Relaxed structures from a DFT study of these cases:
- the sublimation Ga2(C2H4S2)2(Me)2(s) → Ga2(C2H4S2)2(Me)2(g) (C2H4S2 has SMILES [S-]CC[S-]); molecular crystal, 1 formula unit per primitive cell
- the sublimation 1/2 Ga2(C2H4S2)2(Me)2(s) → GaC3H7S2(g) (C2H4S2 has SMILES [S-]CC[S-]); molecular crystal, 1 formula unit per primitive cell
- gaseous Ga2(C2H4S2)2(Me)2 in the saturated vapor over solid Ga2(C2H4S2)2(Me)2 (C2H4S2 has SMILES [S-]CC[S-]); molecular crystal, 1 formula unit per primitive cell
- gaseous GaC3H7S2 in the saturated vapor over solid Ga2(C2H4S2)2(Me)2 (C2H4S2 has SMILES [S-]CC[S-]); molecular crystal, 1 formula unit per primitive cell
- gaseous Ga2(C2H4S2)2(Me)2 (C2H4S2 has SMILES [S-]CC[S-]); 1 formula unit per primitive cell
- gaseous GaC3H7S2, the monomer of Ga2(C2H4S2)2(Me)2 (C2H4S2 has SMILES [S-]CC[S-]); 1 formula unit per primitive cell

They can include metastable forms, forms that only their symmetry keeps from distorting, and reference structures, such as a clean host or a free molecule. Many lattices were held, and may come from another functional.

The crystal (GaC3H7S2), relaxed in rev-vdW-DF2 with the lattice free:
{"group": "P-1", "cell": {"a": 6.545, "b": 6.693, "c": 7.076, "alpha": 74.43, "beta": 81.44, "gamma": 84.4}, "sites": [["C", "2i", 0.1758, 0.3101, 0.7827], ["C", "2i", 0.2719, 0.4301, 0.8984], ["C", "2i", 0.292, 0.937, 0.2518], ["Ga", "2i", 0.3563, 0.7172, 0.4842], ["H", "2i", 0.0077, 0.347, 0.7895], ["H", "2i", 0.1378, 0.0116, 0.2832], ["H", "2i", 0.193, 0.3927, 0.0518], ["H", "2i", 0.2029, 0.1414, 0.844], ["H", "2i", 0.295, 0.8723, 0.1237], ["H", "2i", 0.4082, 0.0543, 0.217], ["H", "2i", 0.4374, 0.3828, 0.9052], ["S", "2i", 0.2387, 0.7129, 0.801], ["S", "2i", 0.2751, 0.3671, 0.5174]]}

A free molecule (6 C, 2 Ga, 14 H and 4 S atoms), relaxed in rev-vdW-DF2:
26
pbc="F F F"
H 2.552 -0.661 0.737
H 3.143 -0.767 2.408
H -2.552 0.661 -0.737
H -3.143 0.767 -2.408
H 2.432 1.575 1.816
H 1.5 0.897 3.183
H -2.432 -1.575 -1.816
H -1.5 -0.897 -3.183
H -3.213 -0.703 1.046
H -2.682 -1.472 2.567
H -2.798 -2.441 1.071
H 3.213 0.703 -1.046
H 2.682 1.472 -2.567
H 2.798 2.441 -1.071
S 1.077 -1.939 2.192
S -1.077 1.939 -2.192
S 0.125 1.214 1.258
S -0.125 -1.214 -1.258
C 2.246 -0.59 1.793
C -2.246 0.59 -1.793
C 1.705 0.799 2.107
C -1.705 -0.799 -2.107
C -2.538 -1.453 1.478
C 2.538 1.453 -1.478
Ga -0.657 -1.044 1.091
Ga 0.657 1.044 -1.091

A free molecule (6 C, 2 Ga, 14 H and 4 S atoms), relaxed in rev-vdW-DF2:
26
pbc="F F F"
H 2.559 -0.647 0.725
H 3.155 -0.77 2.393
H -2.561 0.639 -0.723
H -3.155 0.765 -2.392
H 2.418 1.573 1.834
H 1.496 0.867 3.195
H -2.412 -1.577 -1.838
H -1.49 -0.865 -3.195
H -2.661 -1.553 2.545
H -2.768 -2.489 1.028
H -3.204 -0.756 1.043
H 3.207 0.798 -0.991
H 2.672 1.493 -2.546
H 2.745 2.522 -1.087
S 1.1 -1.96 2.164
S -1.104 1.96 -2.158
S 0.113 1.195 1.278
S -0.11 -1.195 -1.275
C 2.255 -0.593 1.782
C -2.255 0.589 -1.78
C 1.7 0.786 2.117
C -1.696 -0.788 -2.117
C -2.519 -1.508 1.457
C 2.517 1.512 -1.459
Ga -0.643 -1.069 1.077
Ga 0.642 1.07 -1.075

A free molecule (3 C, 1 Ga, 7 H and 2 S atoms), relaxed in rev-vdW-DF2:
13
pbc="F F F"
H -2.58 -2.109 -1.035
H -1.326 -2.228 -2.305
H -2.459 -0.852 -2.307
H 0.459 2.299 0.773
H 2.203 2.002 0.522
H 1.311 0.866 2.586
H 2.011 -0.286 1.413
S 0.906 0.928 -1.177
S -0.392 -0.519 1.633
Ga -0.642 -0.521 -0.56
C -1.889 -1.535 -1.664
C 1.209 1.528 0.537
C 1.188 0.425 1.584

A free molecule (3 C, 1 Ga, 7 H and 2 S atoms), relaxed in rev-vdW-DF2:
13
pbc="F F F"
H 2.707 1.441 1.613
H 1.365 2.581 1.909
H 2.26 2.627 0.355
H -0.067 -2.297 -0.898
H -1.169 -1.732 -2.186
H -2.313 -1.948 0.048
H -2.384 -0.286 -0.605
S 0.478 -0.069 -1.685
S -0.993 -0.457 1.375
Ga 0.625 0.674 0.388
C 1.867 1.974 1.145
C -0.667 -1.444 -1.248
C -1.711 -1.063 -0.21
